Relaxed point defects in BeZnSi2P4 (I-4)

Each is one defect in a periodic cell, named by the atoms that it adds and removes. Nearby atoms may have rearranged, and its site needn't be the most stable one. Unless it was free, the lattice is the bulk crystal's, which may come from another functional.

Si in place of one Be atom (Be5P24Si13Zn6, charge +1, atomic moments summing to 0.3 μB), loosely relaxed in r2SCAN:
48
Lattice="2.6212 -7.8637 -5.1781 2.6212 7.8637 -5.1781 7.8637 -2.6212 5.1781" pbc="T T T"
Si 5.25 0.001 -10.27
Zn 5.209 -2.651 -7.755
P 6.624 -3.946 -6.433
P 3.871 -1.296 -6.425
P 9.091 -1.293 -6.429
P 6.613 1.301 -6.433
P 3.864 3.932 -6.423
Si 5.26 -5.226 -5.156
Be 2.628 -2.621 -5.183
Be 7.854 -2.612 -5.179
Si 5.247 0.003 -5.18
Be 2.626 2.613 -5.172
P 9.186 -3.857 -3.951
P 6.537 -6.628 -3.946
P 3.947 -3.863 -3.947
P 6.545 -1.372 -3.947
P 11.703 -1.285 -3.943
P 3.948 1.377 -3.936
P 9.139 1.423 -3.937
P 6.588 3.819 -3.94
P 4.012 6.506 -3.937
Si 5.237 -7.851 -2.587
Zn 2.64 -5.227 -2.587
Zn 7.864 -5.239 -2.602
Si 5.254 -2.616 -2.596
Si 10.476 -2.633 -2.579
Zn 2.652 -0.047 -2.611
Zn 7.865 0.001 -2.597
Si 5.261 2.613 -2.587
P 6.487 -3.924 -1.26
P 1.263 1.328 -1.278
P 9.227 3.915 -1.274
P 9.229 -6.557 -1.237
P 4.012 -1.338 -1.238
P 9.248 -1.314 -1.249
P 6.494 1.314 -1.235
Si 7.788 -7.797 -0.014
Be 5.248 -5.235 -0.017
Si 2.69 -2.7 -0.019
Si 7.863 -2.626 -0.027
Be 5.246 -0.009 0.004
Si 7.846 2.61 0.025
P 9.166 -3.995 1.219
P 6.564 -1.261 1.224
P 9.151 1.229 1.239
Si 7.896 -5.254 2.565
Zn 5.217 -2.59 2.567
Si 7.813 0.007 2.581

Si in place of one Zn atom (Be6P24Si13Zn5, charge +2), relaxed in r2SCAN:
48
Lattice="2.6212 -7.8637 -5.1781 2.6212 7.8637 -5.1781 7.8637 -2.6212 5.1781" pbc="T T T"
Zn 5.248 -2.636 -7.773
Si 5.239 2.612 -7.775
P 6.584 1.317 -6.46
P 3.895 3.908 -6.464
P 6.608 -3.938 -6.403
P 3.864 -1.334 -6.41
P 9.097 -1.295 -6.406
Si 5.251 -5.287 -5.2
Be 7.856 -2.622 -5.169
Si 5.183 -0.012 -5.165
P 9.222 -3.842 -3.962
P 6.506 -1.39 -3.958
P 9.159 1.363 -3.956
P 6.563 -6.607 -3.944
P 3.914 -3.906 -3.904
P 11.807 -1.352 -3.909
P 3.933 1.377 -3.928
P 6.539 3.861 -3.917
P 3.952 6.592 -3.948
Si 5.271 -7.872 -2.636
Zn 7.885 -5.211 -2.607
Zn 2.614 -0.009 -2.593
Zn 7.837 -0.016 -2.596
Si 5.234 2.615 -2.568
Si 5.238 -2.606 -2.541
Si 10.476 -2.641 -2.539
P 9.251 -6.555 -1.263
P 1.24 1.314 -1.251
P 6.495 -3.919 -1.246
P 3.999 -1.3 -1.231
P 9.23 -1.319 -1.247
P 6.49 1.32 -1.24
P 9.265 3.908 -1.226
Si 7.854 -7.817 -0.034
Be 10.443 -5.25 0.008
Be 5.236 -5.204 -0.001
Si 2.671 -2.622 0.007
Si 7.856 -2.612 -0.001
Be 0.045 -0.006 0.002
Be 5.265 0.005 0.01
Be 10.479 -0.037 0.003
Si 7.874 2.611 -0.009
P 9.156 -3.991 1.23
P 6.568 -1.247 1.243
P 9.178 1.245 1.226
Si 7.846 -5.232 2.541
Zn 5.259 -2.621 2.592
Si 7.876 -0.002 2.576

Si in place of one Zn atom (Be6P24Si13Zn5, charge +1, atomic moments summing to 0.3 μB), relaxed in r2SCAN:
48
Lattice="2.6212 -7.8637 -5.1781 2.6212 7.8637 -5.1781 7.8637 -2.6212 5.1781" pbc="T T T"
Zn 5.251 -2.634 -7.767
Si 5.265 2.639 -7.712
P 6.622 1.278 -6.498
P 3.827 3.935 -6.487
P 6.615 -3.946 -6.404
P 3.867 -1.33 -6.4
P 9.132 -1.317 -6.399
Be 2.662 -7.853 -5.163
Si 5.242 -5.287 -5.191
Be 7.868 -2.625 -5.169
Si 5.214 -0.005 -5.176
P 6.516 -1.393 -3.961
P 9.15 1.375 -3.966
P 6.537 3.854 -3.955
P 3.948 6.593 -3.959
P 6.555 -6.626 -3.943
P 3.915 -3.917 -3.902
P 9.222 -3.843 -3.947
P 11.84 -1.337 -3.878
P 3.939 1.38 -3.944
Si 5.28 -7.912 -2.618
Zn 7.88 -5.224 -2.603
Zn 2.616 -0.007 -2.604
Zn 7.84 -0.009 -2.599
Si 5.246 2.619 -2.579
Si 5.233 -2.61 -2.547
Si 10.488 -2.629 -2.535
P 9.246 -6.561 -1.251
P 6.488 -3.923 -1.25
P 1.242 1.311 -1.253
P 3.992 -1.31 -1.234
P 9.229 -1.315 -1.246
P 6.494 1.325 -1.239
P 9.241 3.953 -1.234
Si 7.871 -7.835 0.001
Be 10.446 -5.257 0.02
Be 5.223 -5.219 -0.023
Si 2.64 -2.639 -0.016
Si 7.853 -2.615 -0.004
Be 5.265 0.003 0.007
Be 10.47 -0.023 0.004
Si 7.881 2.629 -0.012
P 9.142 -3.998 1.232
P 6.572 -1.242 1.237
P 9.175 1.248 1.229
Si 7.805 -5.21 2.561
Zn 5.247 -2.62 2.573
Si 7.875 0.002 2.584

P in place of one Si atom (Be12P49Si23Zn12, charge +1), relaxed in r2SCAN:
96
Lattice="-7.8637 -7.8637 -5.1781 7.8637 -7.8637 -5.1781 5.2425 -5.2425 10.3562" pbc="T T T"
Zn -0.005 -13.113 -7.773
P 1.375 -14.435 -6.422
P -1.385 -11.786 -6.426
P 3.842 -11.786 -6.397
Si 0.023 -15.735 -5.178
Be -2.627 -13.075 -5.167
Be 2.617 -13.139 -5.167
Si -0.036 -10.484 -5.18
Si 5.236 -10.487 -5.177
Be 2.617 -7.865 -5.178
Be 7.856 -7.866 -5.178
P 3.952 -14.36 -3.933
P -1.285 -14.333 -3.909
P 1.279 -11.879 -3.909
P 6.538 -11.854 -3.93
P -6.55 -9.107 -3.933
P -1.305 -9.102 -3.93
P 3.935 -9.112 -3.933
P -3.947 -6.616 -3.933
P 1.301 -6.617 -3.934
P 6.53 -6.623 -3.937
Zn 2.622 -15.736 -2.608
P -0.004 -13.106 -2.586
Si 5.247 -13.11 -2.59
Zn -2.632 -10.485 -2.605
Zn 2.622 -10.476 -2.57
Zn 7.859 -10.477 -2.576
Si -5.24 -7.871 -2.596
Si -0.002 -7.853 -2.587
Si 5.234 -7.861 -2.583
Zn -2.634 -5.24 -2.576
Zn 2.626 -5.228 -2.59
P 1.226 -14.392 -1.267
P -1.233 -11.824 -1.264
P 3.988 -17.051 -1.248
P 6.483 -14.414 -1.245
P 4.001 -11.807 -1.244
P -4 -9.172 -1.24
P 1.248 -9.147 -1.242
P 6.478 -9.148 -1.219
P -1.25 -6.563 -1.236
P 4.007 -6.555 -1.228
P 1.242 -3.92 -1.237
Be 5.239 -15.734 -0.006
Si 2.622 -13.082 -0.002
Si 7.859 -13.12 -0.001
Be 0.031 -10.483 -0.007
Be 5.243 -10.488 0.01
Si -2.62 -7.873 -0.009
Si 2.622 -7.854 0.005
Be -0.005 -5.238 0.005
Si 2.609 -2.616 -0.002
P 1.319 -16.958 1.219
P 6.558 -16.976 1.242
P 3.901 -14.49 1.222
P 9.155 -14.491 1.247
P -3.908 -11.732 1.223
P 1.326 -11.724 1.246
P 6.56 -11.744 1.245
P -1.325 -9.26 1.222
P 9.158 -9.252 1.245
P 3.922 -9.234 1.241
P 1.315 -6.487 1.242
P 3.902 -3.994 1.246
Si 2.606 -15.724 2.583
Si 7.854 -15.736 2.591
Zn -0.004 -13.1 2.595
Zn 5.229 -13.118 2.59
Zn 10.488 -13.11 2.578
Si -2.623 -10.49 2.583
Si 2.623 -10.477 2.599
Si 7.856 -10.5 2.59
Zn -0.009 -7.874 2.578
Zn 5.232 -7.866 2.609
Si 2.606 -5.243 2.591
P 1.37 -14.429 3.938
P -1.387 -11.783 3.94
P 3.862 -11.787 3.94
P 9.11 -11.791 3.933
P 1.364 -9.188 3.938
P 6.607 -9.198 3.933
P 3.851 -6.547 3.937
P 1.366 -3.949 3.942
P 6.609 -14.447 3.951
Be 2.612 -13.103 5.179
Si -0.007 -10.49 5.178
Si 5.232 -10.491 5.185
Si 10.48 -10.489 5.171
Be 2.61 -7.872 5.183
Be 7.828 -7.866 5.168
Si 5.234 -5.276 5.176
Be 2.618 -2.629 5.174
P 3.936 -9.108 6.426
P 6.54 -6.621 6.425
Si 5.236 -7.87 7.773
P 3.99 -6.568 9.115

Be in place of one Si atom (Be13P48Si23Zn12, charge -2), relaxed in r2SCAN:
96
Lattice="-7.8637 -7.8637 -5.1781 7.8637 -7.8637 -5.1781 5.2425 -5.2425 10.3562" pbc="T T T"
Be 0.003 -15.725 -10.339
Zn 0.051 -13.148 -7.729
P 1.351 -14.473 -6.361
P -1.373 -11.796 -6.42
P 3.868 -11.783 -6.419
Be 2.602 -13.132 -5.211
Si -5.249 -10.473 -5.154
Si 0.003 -10.505 -5.181
Si 5.239 -10.486 -5.182
Be 2.624 -7.869 -5.178
Be 2.598 -18.323 -5.142
P -1.252 -14.376 -3.995
P 3.938 -14.355 -3.933
P 1.298 -11.869 -3.935
P 6.544 -11.86 -3.94
P -6.536 -9.096 -3.914
P -1.295 -9.114 -3.942
P 3.95 -9.103 -3.942
P -3.945 -6.628 -3.947
P 1.297 -6.62 -3.935
P 6.541 -6.628 -3.914
Zn 2.583 -15.776 -2.622
Si -0.047 -13.136 -2.631
Si 5.239 -13.109 -2.6
Zn -2.622 -10.483 -2.575
Zn 2.623 -10.489 -2.603
Zn 7.815 -10.441 -2.552
Si 0 -7.871 -2.59
Zn -2.626 -5.244 -2.597
Zn 2.632 -5.245 -2.584
Si 5.273 -7.917 -2.55
Si -5.269 -7.813 -2.545
P 1.232 -14.405 -1.259
P 3.995 -17.053 -1.232
P 6.487 -14.397 -1.238
P -1.234 -11.811 -1.235
P 3.996 -11.813 -1.243
P -4 -9.157 -1.241
P 1.249 -9.163 -1.238
P 6.515 -9.117 -1.181
P -1.244 -6.569 -1.244
P 4.004 -6.57 -1.244
P 1.25 -3.911 -1.238
Be 5.247 -15.729 0.001
Si -2.618 -13.1 0.001
Si 2.612 -13.119 -0.028
Si 7.865 -13.093 -0.001
Be -0.002 -10.484 0.006
Be 5.265 -10.462 -0.037
Si -2.634 -7.864 -0.002
Si 2.636 -7.864 -0.004
Be 7.864 -7.864 0.001
Be 5.266 -5.266 0.035
Be 0.002 -5.241 0
P 1.328 -16.973 1.24
P 6.569 -16.971 1.244
P 3.914 -14.481 1.237
P 9.164 -14.477 1.245
P -3.913 -11.725 1.244
P 1.333 -11.731 1.238
P 6.572 -11.721 1.24
P -1.323 -9.232 1.246
P 3.932 -9.235 1.243
P 9.119 -9.211 1.186
P 1.334 -6.484 1.241
P 3.918 -3.997 1.242
Si 7.918 -10.459 2.548
Si 2.632 -15.738 2.592
Si 7.865 -15.726 2.591
Zn 0.005 -13.102 2.588
Zn 5.254 -13.099 2.574
Zn 10.483 -13.091 2.599
Si -2.621 -10.48 2.596
Si 2.631 -10.476 2.579
Zn 0.003 -7.852 2.591
Zn 5.29 -7.814 2.553
Si 2.619 -5.232 2.601
P 1.375 -14.438 3.934
P 6.61 -14.432 3.937
P -1.373 -11.783 3.94
P 3.871 -11.781 3.931
P 9.099 -11.779 3.949
P 1.381 -9.184 3.936
P 6.629 -9.194 3.917
P 3.872 -6.539 3.939
P 1.373 -3.931 3.938
Be 2.624 -13.107 5.171
Si 0.005 -10.483 5.18
Si 5.26 -10.482 5.158
Si 10.495 -10.507 5.19
Be 2.627 -7.856 5.18
Be 7.866 -7.869 5.165
P 3.955 -9.112 6.415
P 6.546 -6.622 6.419
Si 5.243 -7.861 7.769
P 4 -6.561 9.117

Zn in place of one Si atom (Be12P48Si23Zn13, charge -2), relaxed in r2SCAN:
96
Lattice="-7.8637 -7.8637 -5.1781 7.8637 -7.8637 -5.1781 5.2425 -5.2425 10.3562" pbc="T T T"
Be 0.009 -15.716 -10.342
Zn 0.046 -13.125 -7.771
P 1.436 -14.379 -6.439
P -1.371 -11.801 -6.429
P 3.889 -11.769 -6.422
Zn 0.002 -15.727 -5.183
Be 2.636 -13.104 -5.206
Si -5.257 -10.462 -5.159
Si 0 -10.501 -5.189
Si 5.249 -10.476 -5.182
Be 2.615 -7.882 -5.18
Be -2.624 -13.096 -5.145
P 6.54 -11.875 -3.957
P 3.92 -9.118 -3.954
P -3.908 -6.623 -3.967
P 3.934 -14.361 -3.93
P -1.347 -14.298 -3.919
P 1.279 -11.879 -3.941
P -6.534 -9.08 -3.916
P -1.293 -9.116 -3.945
P 1.297 -6.622 -3.941
P 6.537 -6.639 -3.911
Zn 2.609 -15.772 -2.583
Si -0.068 -13.108 -2.602
Si 5.235 -13.108 -2.602
Zn -2.629 -10.469 -2.57
Zn 2.605 -10.5 -2.603
Zn 7.822 -10.46 -2.592
Si -0.002 -7.867 -2.593
Si 5.241 -7.931 -2.576
Si -5.238 -7.794 -2.578
Zn 2.629 -5.251 -2.582
Zn -2.614 -5.241 -2.6
P 1.22 -14.407 -1.264
P 6.431 -9.209 -1.259
P 4.013 -17.06 -1.213
P 6.491 -14.388 -1.243
P -1.241 -11.779 -1.213
P 3.975 -11.827 -1.246
P 1.247 -9.159 -1.237
P -4.012 -9.143 -1.239
P -1.248 -6.575 -1.241
P 4.01 -6.576 -1.244
P 1.251 -3.913 -1.236
Be 5.253 -15.717 -0.002
Si -2.61 -13.103 0.006
Si 2.597 -13.127 -0.022
Si 7.865 -13.087 -0.001
Be 0 -10.471 0.018
Be 5.231 -10.491 -0.038
Be 10.482 -10.488 0.031
Si -2.632 -7.867 0.006
Si 2.633 -7.859 -0.002
Be -0.001 -5.247 -0.009
P 1.33 -16.982 1.239
P 6.577 -16.954 1.223
P 3.909 -14.482 1.234
P 9.162 -14.47 1.243
P -3.902 -11.735 1.244
P 1.331 -11.725 1.243
P 6.58 -11.713 1.239
P 3.936 -9.23 1.239
P 1.333 -6.478 1.239
P 3.908 -3.975 1.244
P 9.208 -9.29 1.262
P -1.322 -9.229 1.258
Si 2.628 -15.739 2.59
Si 7.873 -15.728 2.585
Zn 0.009 -13.102 2.591
Zn 5.258 -13.101 2.564
Zn 10.492 -13.095 2.597
Si -2.619 -10.484 2.599
Si 2.637 -10.473 2.578
Si 7.932 -10.488 2.575
Zn 0.007 -7.844 2.591
Zn 5.26 -7.826 2.589
Si 2.619 -5.226 2.598
P 1.384 -14.435 3.937
P 6.612 -14.437 3.924
P -1.362 -11.774 3.944
P 3.884 -11.776 3.922
P 1.385 -9.18 3.931
P 6.638 -9.197 3.914
P 1.366 -3.925 3.928
P 9.105 -11.809 3.967
P 3.855 -6.53 3.955
Be 2.643 -13.103 5.157
Si 0.02 -10.479 5.181
Si 5.261 -10.477 5.162
Si 10.497 -10.513 5.194
Be 2.621 -7.852 5.187
Be 7.871 -7.876 5.164
P 3.96 -9.102 6.414
P 6.557 -6.624 6.413
Si 5.256 -7.858 7.767
P 4.014 -6.558 9.118
